Relaxed structures from a DFT study of the gas-phase protolysis IrCp(CO)2 + HI → IrI(CO)2 + CpH

They can include metastable forms and fragments. Learned potentials proposed many of the starting structures.

A free molecule (2 C, 1 I, 1 Ir and 2 O atoms, singlet), relaxed in ωB97X-D3(BJ):
6
pbc="F F F"
Ir -0.314 0.082 -0.672
C -0.285 -0.994 0.79
O -0.311 -1.711 1.681
C 0.934 1.119 0.214
O 1.706 1.804 0.705
I -1.73 -0.301 -2.718

The products' complex (7 C, 6 H, 1 I, 1 Ir and 2 O atoms, singlet), relaxed in ωB97X-D3(BJ):
17
pbc="F F F"
Ir 0.602 -0.613 0.262
C -1.384 0.524 -1.225
H -2.091 1.344 -1.461
C -1.467 0.025 0.216
H -2.301 -0.56 0.608
C -0.697 0.92 1.047
H -0.801 1.088 2.12
C 0.284 1.52 0.195
H 1.057 2.224 0.507
C 0.074 0.968 -1.122
H 0.68 1.263 -1.98
C 2.52 -0.677 0.065
O 3.644 -0.687 -0.111
C 0.592 -1.857 1.737
O 0.521 -2.597 2.598
I 0.285 -2.597 -1.505
H -1.518 -0.288 -1.951
